Relaxed surfaces of V2Ti4O9 (P-3c1)

Miller indices refer to the conventional cell with roughly a = 5.1 Å, c = 13.7 Å. A slab's termination, or an adsorbate's site, needn't be the most stable one. Unless it was free, the lattice is the bulk crystal's, which may come from another functional.

A (01-12) slab (36 O, 16 Ti and 8 V atoms), relaxed in RPBE:
60
Lattice="5.1049 0 0 0 16.704 0 0 0 20.8432" pbc="T T F"
O 4.21 2.415 7.421
O 3.396 5.209 7.419
O 4.291 7.991 7.419
O 3.447 10.767 7.421
O 4.261 13.561 7.419
O 3.366 16.343 7.419
Ti 2.727 1.434 7.978
V 4.983 4.18 7.976
Ti 2.739 6.997 7.963
Ti 4.93 9.786 7.978
V 2.674 12.532 7.977
Ti 4.918 15.349 7.963
O 0.955 0.234 8.402
O 1.582 3.029 8.394
O 1.597 8.587 8.402
O 0.97 11.381 8.395
O 1.001 5.861 8.46
O 1.552 14.213 8.461
V 5.089 1.909 9.195
Ti 2.562 4.636 9.153
Ti 0.043 7.397 9.181
V 2.568 10.261 9.195
Ti 5.095 12.988 9.153
Ti 2.51 15.75 9.181
O 3.327 0.958 9.766
O 4.272 3.744 9.793
O 3.377 6.537 9.752
O 4.33 9.31 9.767
O 3.386 12.096 9.793
O 4.28 14.889 9.752
O 1.719 4.608 11.05
O 0.825 1.815 11.091
O 0.774 7.394 11.077
O 1.728 10.167 11.091
O 0.833 12.96 11.05
O 1.778 15.746 11.077
V 2.537 6.443 11.648
V 0.016 14.795 11.648
Ti 2.595 0.954 11.662
Ti 0.01 3.716 11.69
Ti 5.062 9.307 11.662
Ti 2.542 12.068 11.691
O 3.553 2.491 12.383
O 4.135 5.323 12.449
O 3.508 8.118 12.441
O 4.104 10.843 12.383
O 3.523 13.675 12.449
O 4.15 16.47 12.441
Ti 0.187 1.355 12.88
V 2.431 4.172 12.867
Ti 0.175 6.918 12.865
Ti 2.366 9.707 12.881
V 0.122 12.524 12.867
Ti 2.378 15.27 12.865
O 1.739 0.361 13.424
O 0.843 3.143 13.424
O 1.658 5.937 13.422
O 0.814 8.713 13.424
O 1.709 11.495 13.425
O 0.895 14.289 13.422

A (01-12) slab with H added as an adsorbate (1 H, 36 O, 16 Ti and 8 V atoms, net moment 0.1 μB), relaxed in RPBE with the first 30 atoms held:
61
Lattice="5.1049 0 0 0 16.704 0 0 0 20.8432" pbc="T T F"
O 4.21 2.415 6.171
O 3.396 5.209 6.169
O 4.291 7.991 6.169
O 3.447 10.767 6.171
O 4.261 13.561 6.169
O 3.366 16.343 6.169
Ti 2.727 1.434 6.728
V 4.983 4.18 6.726
Ti 2.739 6.997 6.713
Ti 4.93 9.786 6.728
V 2.674 12.532 6.727
Ti 4.918 15.349 6.713
O 1.582 3.029 7.144
O 0.97 11.381 7.145
O 0.955 0.234 7.152
O 1.001 5.861 7.21
O 1.597 8.587 7.152
O 1.552 14.213 7.211
V 5.089 1.909 7.945
Ti 2.562 4.636 7.903
Ti 0.043 7.397 7.931
V 2.568 10.261 7.945
Ti 5.095 12.988 7.903
Ti 2.51 15.75 7.931
O 3.327 0.958 8.516
O 4.272 3.744 8.543
O 3.377 6.537 8.502
O 4.33 9.31 8.517
O 3.386 12.096 8.543
O 4.28 14.889 8.502
O 0.829 1.817 9.838
O 1.712 4.612 9.774
O 0.775 7.401 9.827
O 1.733 10.169 9.842
O 0.836 12.969 9.798
O 1.784 15.756 9.821
Ti 2.607 1.011 10.42
Ti 0.064 3.783 10.411
V 2.535 6.417 10.391
Ti 5.06 9.308 10.409
Ti 2.547 12.084 10.446
V 0.018 14.813 10.395
O 3.581 2.53 11.08
O 4.163 5.336 11.138
O 4.109 10.852 11.126
O 3.512 8.121 11.184
O 3.529 13.689 11.194
O 4.154 16.491 11.18
Ti 0.191 1.397 11.64
Ti 0.193 6.914 11.631
Ti 2.376 9.703 11.624
V 0.126 12.535 11.616
Ti 2.384 15.292 11.605
V 2.501 4.178 11.873
O 0.873 3.147 12.144
O 1.745 0.374 12.152
O 1.661 5.923 12.173
O 0.821 8.726 12.166
O 1.717 11.504 12.164
O 0.908 14.301 12.159
H 3.133 3.962 13.407
